Relaxed structures: amorphous Si63B37 oxynitride with 52% N

A learned potential made each cell by melting and quenching, and DFT then relaxed it at 0 K.

A cell of the glass, with its volume free (B15N31O28Si26), relaxed in r2SCAN+rVV10:
100
Lattice="10.4687 0 0 0 10.4687 0 0 0 10.4687" pbc="T T T"
O 4.72 4.447 0.039
N 0.273 1.111 0.125
O 10.074 8.222 0.112
O 1.348 6.687 0.21
N 7.109 8.083 0.235
Si 8.675 7.421 0.274
N 2.842 2.43 0.512
B 7.658 1.59 0.966
B 3.342 9.976 1.125
N 4.772 10.265 1.103
B 6.523 8.473 1.47
B 5.999 0.154 1.728
O 8.728 6.698 1.746
Si 10.41 1.182 1.764
N 6.397 1.566 1.802
Si 1.517 6.568 1.817
N 8.751 1.478 1.91
O 5.387 7.892 1.915
O 6.89 4.841 2.088
N 3.226 6.592 2.117
N 7.057 9.661 2.148
Si 2.613 2.544 2.235
N 2.711 9.297 2.188
O 0.777 5.249 2.383
O 1.06 2.081 2.495
Si 3.934 8.079 2.635
N 10.231 10.127 2.621
O 2.83 4.033 2.697
Si 8.541 10.405 2.734
Si 8.136 5.637 2.799
O 0.762 7.661 2.767
Si 1.161 9.191 3.036
B 6.215 4.271 3.133
O 3.452 1.645 3.328
Si 3.534 5.355 3.252
O 9.268 4.646 3.382
Si 6.689 1.755 3.502
B 0.143 4.866 3.533
O 6.937 3.276 3.837
N 5.024 4.671 3.784
O 7.408 6.268 4.12
O 7.823 0.549 4.186
N 4.238 8.241 4.313
N 5.617 0.942 4.583
N 2.823 6.144 4.627
O 1.515 9.537 4.551
N 0.767 4.659 4.845
Si 3.987 1.552 4.889
B 6.588 10.359 4.852
B 3.314 7.401 5.146
B 5.48 8.165 5.088
B 4.961 4.093 5.179
N 6.645 9.011 5.293
B 1.837 5.462 5.405
N 3.913 3.169 5.641
Si 6.746 5.94 5.588
O 3.292 0.44 5.834
O 5.492 6.965 5.776
B 0.26 3.719 5.852
O 9.37 3.502 6.022
O 5.984 4.531 5.983
Si 2.261 9.641 5.984
N 9.501 8.72 6.313
N 2.816 8.031 6.374
Si 7.976 8.207 6.522
N 1.241 3.043 6.703
N 7.907 6.412 6.689
N 2.156 5.448 6.837
Si 2.819 3.821 6.964
O 1.217 10.056 7.131
Si 8.749 3.133 7.485
O 6.486 0.369 7.605
O 7.217 2.593 7.559
Si 10.455 9.064 7.613
Si 2.322 6.966 7.691
B 0.815 2.232 7.793
N 7.113 8.521 7.953
B 6.233 9.601 8.073
N 9.895 2.08 8.173
Si 7.738 5.827 8.295
N 3.733 3.922 8.415
O 8.512 4.426 8.403
N 0.938 7.764 8.482
O 1.863 1.753 8.567
Si 6.625 1.589 8.68
O 9.62 9.952 8.741
O 3.475 6.613 8.844
N 6.059 6.121 8.852
N 5.181 9.25 9.011
Si 4.513 5.36 9.097
Si 6.221 7.827 9.238
Si 9.495 0.945 9.393
N 5.068 1.672 9.432
O 8.677 6.571 9.385
Si 4.508 0.07 9.883
Si 4.07 3.051 9.889
B 0.644 7.568 9.877
N 7.842 1.368 9.985
Si 1.893 1.24 10.096
N 2.824 10.303 10.24

A cell of the glass, with its volume free (B16N32O30Si27), relaxed in r2SCAN+rVV10:
105
Lattice="10.7678 0 0 0 10.7678 0 0 0 10.7678" pbc="T T T"
B 2.4 2.387 0.033
N 1.062 1.847 0.107
O 7.621 1.302 0.194
B 0.186 3.016 0.158
Si 7.79 7.772 0.298
N 7.284 6.085 0.391
O 1.363 7.849 0.496
Si 10.57 8.06 0.901
O 3.687 9.218 0.864
N 0.615 4.107 0.992
B 7.66 4.968 1.071
N 4.758 1.02 1.236
N 3.048 2.89 1.252
B 4.321 2.392 1.616
N 8.144 3.925 1.67
O 7.758 8.605 1.684
O 10.189 6.698 1.76
N 10.39 9.41 1.967
Si 3.992 10.318 2.015
Si 1.944 3.839 2.114
Si 0.171 5.351 2.081
O 5.082 3.261 2.359
N 1.824 5.49 2.672
O 2.389 10.342 2.666
Si 8.825 9.199 2.759
B 8.267 3.342 2.916
Si 0.928 9.695 3.147
N 5.187 9.699 3.157
N 1.117 2.802 3.333
O 10.173 4.566 3.325
O 3.752 7.327 3.262
N 9.302 2.393 3.469
B 10.486 3.215 3.451
N 8.069 10.557 3.511
Si 5.664 2.975 3.826
Si 2.29 6.746 3.76
O 6.039 1.442 3.882
N 7.197 3.757 3.913
O 9.127 8.017 3.856
N 1.139 8.084 3.888
Si 4.98 8.141 3.918
Si 6.399 10.664 4.003
B 1.94 1.998 4.073
O 6.419 7.36 4.126
Si 9.264 0.861 4.246
N 0.017 10.702 4.269
N 2.958 1.53 4.729
B 7.286 4.783 4.71
Si 10.447 7.809 4.808
O 4.727 3.528 4.996
O 2.396 6.246 5.287
B 7.085 7.125 5.334
O 10.196 6.364 5.51
N 4.649 8.369 5.578
B 10.244 10.301 5.591
O 6.281 10.432 5.625
N 7.33 5.711 5.659
Si 3.497 2.733 5.778
N 9.297 0.609 6.002
O 2.311 3.785 6.082
B 3.476 8.875 6.058
N 10.209 8.963 6.056
N 7.39 8.122 6.325
Si 5.968 9.092 6.518
Si 2.372 5.323 6.643
N 2.663 9.531 6.812
O 6.641 3.501 7.118
Si 10.205 5.897 7.08
Si 8.912 8.554 7.121
O 4.089 2.171 7.167
Si 7.434 4.944 7.24
B 8.647 0.478 7.322
O 0.946 5.522 7.436
N 9.12 4.618 7.505
N 3.652 5.611 7.592
O 8.537 9.956 7.863
N 9.586 7.249 8.007
N 5.323 9.309 8.066
Si 3.586 9.612 8.214
N 8.219 1.5 8.293
O 6.798 5.973 8.275
Si 6.915 2.619 8.474
Si 4.025 1.795 8.715
B 4.06 5.653 8.829
O 3.493 0.292 8.93
Si 9.156 4.257 9.221
O 2.995 8.526 9.273
N 5.603 1.961 9.354
O 7.564 3.809 9.437
B 9.594 6.969 9.401
B 6.002 9.178 9.372
O 2.982 2.648 9.603
O 9.758 5.646 9.832
Si 6.169 6.319 9.771
Si 8.907 1.471 9.914
N 6.61 8.001 9.863
N 4.663 5.728 10.016
N 9.812 2.956 10.06
O 10.037 0.334 10.162
O 5.988 10.193 10.276
N 9.389 7.98 10.435
B 0.597 0.552 10.495
O 1.45 10.265 10.513
Si 6.013 0.953 10.721
Si 2.391 8.97 10.682

A cell of the glass, with its volume free (B15N31O28Si26), relaxed in r2SCAN+rVV10:
100
Lattice="10.548 0 0 0 10.548 0 0 0 10.548" pbc="T T T"
B 6.012 9.398 0.43
N 2.126 8.772 0.469
N 10.202 2.695 0.729
N 1.976 4.426 0.787
N 7.255 5.43 0.844
N 8.501 7.598 0.804
O 9.889 9.567 0.774
Si 0.188 4.277 0.924
Si 3.695 9.075 0.927
O 1.673 1.051 1.012
O 7.824 1.284 0.971
Si 3.22 1.414 1.218
B 4.328 6.558 1.154
Si 1.331 7.423 1.246
B 9.541 8.414 1.371
B 7.651 6.674 1.464
O 3.892 10.527 1.553
N 6.56 9.57 1.655
N 4.473 7.834 1.819
N 4.51 5.278 1.969
Si 7.09 0.615 2.203
Si 2.812 4.987 2.229
Si 6.232 5.249 2.189
O 2.289 6.569 2.213
O 10.37 5.044 2.316
N 10.527 7.885 2.291
O 5.745 1.45 2.461
O 3.531 2.298 2.546
N 6.838 6.858 2.668
Si 5.848 8.254 2.773
O 6.93 4.069 3.05
B 4.781 2.154 3.117
O 8.064 0.526 3.475
O 2.057 4.52 3.604
B 10.35 7.875 3.73
Si 0.499 5.11 3.781
B 6.303 3.71 4.193
N 5.452 8.967 4.226
N 5.168 2.861 4.259
N 0.47 6.734 4.447
N 9.54 8.891 4.479
O 10.202 4.036 4.617
Si 9.075 0.078 4.666
O 10.226 1.25 4.85
O 3.133 7.442 4.944
Si 4.168 8.666 5.122
O 3.078 1.288 5.478
B 4.912 3.612 5.473
N 6.279 4.314 5.5
Si 10.266 2.733 5.585
Si 1.649 7.087 5.624
B 2.63 2.548 5.782
Si 8.678 8.608 6.004
N 3.61 3.634 6.053
O 8.736 2.801 6.237
N 8.26 10.277 6.156
O 5.701 0.902 6.289
N 1.329 3.001 6.304
N 7.339 7.582 6.496
N 3.728 9.536 6.52
Si 4.136 0.706 6.61
Si 7.565 3.949 6.563
O 1.855 5.795 6.586
N 1.473 8.392 6.724
O 8.598 5.163 6.889
Si 2.34 4.321 6.98
N 9.703 7.729 7.094
Si 6.972 0.305 7.226
B 6.317 8.143 7.319
B 2.714 8.828 7.279
Si 8.429 6.646 7.474
B 0.341 8.322 7.625
O 6.247 9.434 7.679
O 6.619 3.488 7.784
O 5.348 7.297 7.923
O 3.758 1.501 7.987
N 7.268 1.219 8.574
O 2.985 8.338 8.593
B 7.21 2.6 8.679
N 2.774 4.251 8.659
N 0.524 8.905 8.944
Si 3.072 2.525 9.063
N 8.053 6.461 9.127
O 1.558 2.004 9.184
Si 4.456 7.704 9.2
O 8.417 8.906 9.308
N 9.84 0.877 9.643
N 7.982 3.317 9.697
B 1.623 8.211 9.689
Si 9.776 9.757 9.699
B 8.314 7.648 9.906
Si 2.483 5.423 9.97
Si 8.238 4.969 10.077
N 1.36 6.754 10.098
N 5 9.049 10.152
N 3.997 6.419 10.268
Si 0.636 1.599 10.437
Si 8.783 2.012 10.448
O 9.841 5.086 10.391
O 3.833 2.204 10.473

A cell of the glass, with its volume free (B16N32O30Si27), relaxed in r2SCAN+rVV10:
105
Lattice="11.157 0 0 0 11.157 0 0 0 11.157" pbc="T T T"
Si 8.305 9.662 0.018
Si 10.173 7.609 0.182
Si 7.189 1.23 0.422
O 3.612 10.258 0.438
N 5.485 1.243 0.649
O 6.814 6.285 0.748
N 1.017 1.055 0.817
O 9.468 8.901 0.827
N 2.51 7.684 0.863
N 7.701 10.839 1.045
B 1.332 7.322 1.225
N 8.056 2.414 1.389
N 11.153 7.026 1.465
Si 3.249 9.059 1.484
B 0.788 1.568 2.046
O 4.739 8.676 2.13
N 11.079 2.838 2.194
Si 5.118 1.152 2.306
Si 9.552 2.125 2.308
Si 7.2 6.277 2.347
B 7.26 10.638 2.407
O 8.684 6.947 2.489
O 3.579 1.114 2.678
Si 7.191 3.167 2.679
O 9.819 0.614 2.8
N 2.236 9.696 2.751
N 5.919 10.932 2.84
O 5.784 2.475 2.982
Si 10.215 6.667 2.958
N 7.033 4.746 3.112
O 10.312 5.084 3.122
O 1.849 4.907 3.19
O 1.186 1.088 3.346
Si 0.394 4.065 3.288
Si 2.489 0.134 3.372
N 6.178 6.891 3.585
Si 4.957 8.028 3.605
O 8.522 2.675 3.677
N 7.871 10.486 3.768
N 3.341 7.467 3.96
Si 2.97 5.782 4.125
B 6.545 10.971 4.143
Si 9.414 11.054 4.222
O 4.415 5.002 4.266
Si 2.463 8.965 4.335
Si 6.025 5.367 4.44
N 10.76 7.331 4.426
O 10.468 9.893 4.573
O 0.04 3.434 4.762
B 11.105 8.714 4.775
B 8.199 2.088 4.921
N 3.059 10.59 4.875
N 5.318 8.984 4.98
N 5.859 0.447 5.224
N 9.146 1.151 5.44
N 6.987 2.607 5.526
N 1.248 8.573 5.472
Si 4.591 10.454 5.539
O 2.185 3.116 5.6
N 2.193 5.801 5.647
B 0.841 2.836 5.684
Si 0.872 6.892 5.748
B 6.052 1.607 6.028
N 6.727 5.109 6.098
B 7.441 3.814 6.232
B 5.651 8.742 6.394
Si 2.584 4.408 6.559
Si 9.709 2.018 6.869
N 0.255 2.211 6.854
N 8.713 3.57 6.915
O 4.127 4.09 6.944
O 6.433 7.728 6.883
N 4.974 9.853 7.116
N 0.108 6.38 7.172
N 5.36 1.581 7.311
N 8.828 6.087 7.372
Si 7.131 6.357 7.379
B 9.934 7.003 7.439
B 9.281 4.716 7.571
N 9.869 8.383 7.798
O 2.818 2.009 7.921
Si 4.296 2.782 7.944
N 1.547 4.333 7.927
B 0.352 5.116 7.856
O 7.172 10.892 8.106
Si 5.562 11.15 8.058
O 9.434 1.153 8.19
Si 1.317 2.587 8.216
O 10.379 4.496 8.381
B 10.521 8.434 8.918
Si 8.324 0.382 9.016
O 6.85 6.322 9.065
O 4.884 0.002 9.51
N 4.641 3.371 9.488
O 0.856 2.077 9.678
O 9.014 10.381 9.904
O 7.606 1.415 10.043
O 11.093 8.197 10.076
B 3.806 2.689 10.211
Si 7.432 6.896 10.492
O 7.262 8.527 10.607
O 9.067 6.629 10.652
B 1.54 1.588 10.83
N 3.057 1.688 10.764
Si 4.227 0.427 10.919

A cell of the glass, with its volume free (B15N31O28Si26), relaxed in r2SCAN+rVV10:
100
Lattice="10.8761 0 0 0 10.8761 0 0 0 10.8761" pbc="T T T"
N 1.827 5.321 0.136
B 4.48 2.279 0.249
O 0.96 2.615 0.442
N 3.304 1.175 0.454
Si 10.462 7.952 0.833
Si 7.429 8.401 0.826
Si 8.868 5.605 0.857
N 8.829 7.362 0.885
B 4.122 10.728 0.888
O 10.406 5.147 0.996
N 10.506 9.701 1.084
Si 2.088 2.022 1.445
O 5.179 2.573 1.373
B 0.854 5.713 1.402
N 7.974 10.005 1.369
O 0.715 7.135 1.597
B 9.361 10.094 1.895
N 5.103 10.84 1.895
O 2.78 3.353 2.046
O 7.79 5.093 1.967
O 6.307 8.042 1.97
Si 6.724 10.552 2.44
Si 5.248 1.562 2.66
N 1.255 5.119 2.698
O 1.8 1.152 2.779
O 6.826 1.25 3.018
B 1.988 3.984 3.011
N 9.576 10.196 3.341
Si 7.623 5.284 3.558
Si 6.199 8.114 3.609
O 4.174 1.749 3.841
O 2.493 6.821 3.765
B 1.497 5.922 3.859
N 6.927 9.654 3.943
O 10.424 7.484 3.981
O 4.65 8.229 4.03
Si 2.548 1.76 4.186
O 9.115 5.141 4.211
N 6.863 6.705 4.221
Si 10.604 9.082 4.194
O 6.466 4.337 4.285
N 1.981 3.408 4.355
O 1.176 9.53 4.596
Si 8.354 10.27 4.602
Si 3.565 7.337 4.851
Si 10.127 6.179 4.969
N 0.817 5.495 5.137
O 10.176 1.765 5.218
Si 5.956 5.621 5.257
B 1.231 4.117 5.422
O 4.402 6.023 5.406
N 1.993 0.884 5.51
O 9.435 9.221 5.47
Si 2.293 9.837 5.836
O 2.759 8.175 5.923
N 8.254 0.489 5.96
O 3.876 10.268 6.04
B 9.569 1.034 6.21
Si 0.692 1.726 6.166
N 9.146 6.779 6.271
N 0.926 3.37 6.637
N 6.8 5.505 6.716
B 8.256 5.754 6.771
Si 9.003 8.368 6.871
O 5.815 0.467 7.055
N 7.431 8.925 7.218
Si 7.297 10.743 7.222
N 10.551 0.807 7.286
O 1.607 9.824 7.311
Si 4.458 10.533 7.506
O 4.57 3.107 7.573
B 7.205 4.525 7.722
N 8.64 4.684 7.653
N 10.14 8.919 8.031
B 0.94 3.604 8.072
Si 0.315 10.323 8.107
N 3.407 0.657 8.497
N 4.957 9.19 8.474
Si 3.482 2.364 8.572
B 5.359 3.307 8.719
O 6.594 3.804 8.677
Si 6.661 9.156 8.804
N 2.074 3.193 8.894
O 9.913 6.662 8.916
O 7.414 10.679 8.885
Si 9.519 5.088 9.031
B 10.443 7.912 9.021
N 0.016 4.13 9.074
N 4.616 2.771 9.84
N 0.979 10.653 9.762
Si 2.691 0.04 9.935
Si 4.586 8.436 10.022
N 3.737 7.03 10.231
N 0.24 8.317 10.184
Si 1.228 3.881 10.27
O 8.473 4.993 10.287
N 6.429 8.372 10.297
B 2.811 6.199 10.604
B 0.288 9.7 10.649
N 3.717 9.773 10.796

A cell of the glass, with its volume free (B16N32O30Si27), relaxed in r2SCAN+rVV10:
105
Lattice="10.6826 0 0 0 10.6826 0 0 0 10.6826" pbc="T T T"
B 8.725 1.446 0.093
Si 10 3.824 0.156
B 7.828 5.445 0.155
Si 10.247 9.769 0.153
Si 6.454 2.899 0.337
N 7.167 6.729 0.282
O 3.6 0.059 0.414
Si 7.591 8.469 0.415
N 4.76 2.304 0.471
O 0.9 3.782 0.586
N 9.172 5.241 0.69
N 0.923 6.638 0.733
N 1.152 10.183 0.722
O 9.261 2.519 0.758
Si 2.572 7.224 1.141
O 6.116 8.703 1.194
N 4.141 6.434 1.348
Si 5.793 7.074 1.333
N 9.105 9.02 1.258
O 2.377 1.822 1.683
Si 3.663 2.77 1.795
B 1.448 4.275 1.751
Si 10.271 6.071 1.767
O 6.719 3.352 1.875
N 2.897 4.314 1.949
Si 1.903 0.315 2.025
B 3.793 5.41 2.387
O 2.269 7.788 2.636
N 0.406 4.809 2.704
O 6.375 6.658 2.801
O 9.46 7.021 2.812
O 3.114 10.185 2.794
Si 9.322 8.655 3.017
O 0.734 0.596 3.112
O 7.068 1.123 3.21
N 4.559 2.441 3.22
Si 6.275 2.526 3.204
O 4.276 5.49 3.648
Si 3.088 8.791 3.631
B 10.581 4.046 3.799
O 8.119 9.468 3.753
Si 5.339 6.719 4.049
O 4.496 8.107 3.981
O 10.532 8.883 4.101
O 0.455 2.906 4.273
Si 7.369 0.066 4.45
Si 1.084 1.44 4.458
B 3.997 1.944 4.458
N 6.835 3.545 4.512
B 8.078 4.053 4.501
N 9.35 4.471 4.601
O 2.673 1.671 4.666
O 2.265 9.101 4.963
O 5.963 10.211 5.006
Si 0.741 9.389 5.383
N 4.984 1.71 5.509
N 6.192 6.426 5.453
N 0.437 0.408 5.665
N 8.196 0.986 5.665
B 5.118 0.203 5.866
Si 5.816 3.099 5.949
B 9.688 5.058 5.972
O 1.777 6.498 6.142
N 4.794 4.443 6.313
O 8.911 6.053 6.385
Si 9.671 0.642 6.531
B 5.736 5.546 6.473
Si 7.461 6.841 6.617
B 7.992 2.04 6.804
N 0.088 4.468 6.762
N 4.378 10.24 6.821
N 7.652 8.392 6.881
N 0.645 8.614 6.941
B 1.277 7.371 7.132
N 6.946 2.965 7.241
N 9.322 2.114 7.332
Si 1.513 5.29 7.255
B 4.13 4.218 7.602
N 6.597 5.729 7.643
N 2.68 4.14 7.689
N 9.564 10.116 7.721
O 7.088 0.285 7.909
Si 10.415 3.205 7.875
Si 3.731 0.335 8.046
B 2.355 2.776 8.013
Si 7.96 9.518 7.962
O 3.406 1.919 8.111
B 10.55 9.151 8.051
O 1.083 2.341 8.171
N 1.25 6.582 8.377
Si 6.554 4.262 8.484
O 4.911 4.045 8.704
O 2.498 10.31 8.832
O 9.937 3.904 9.241
O 5.053 0.524 9.422
Si 6.716 0.233 9.475
N 10.663 8.717 9.472
N 7.446 9.376 9.666
Si 1.077 7.404 9.838
N 7.096 4.256 10.132
O 9.554 0.469 10.345
N 2.641 8.116 10.369
Si 2.463 9.786 10.351
N 7.293 1.454 10.516
B 4.437 1.019 10.628
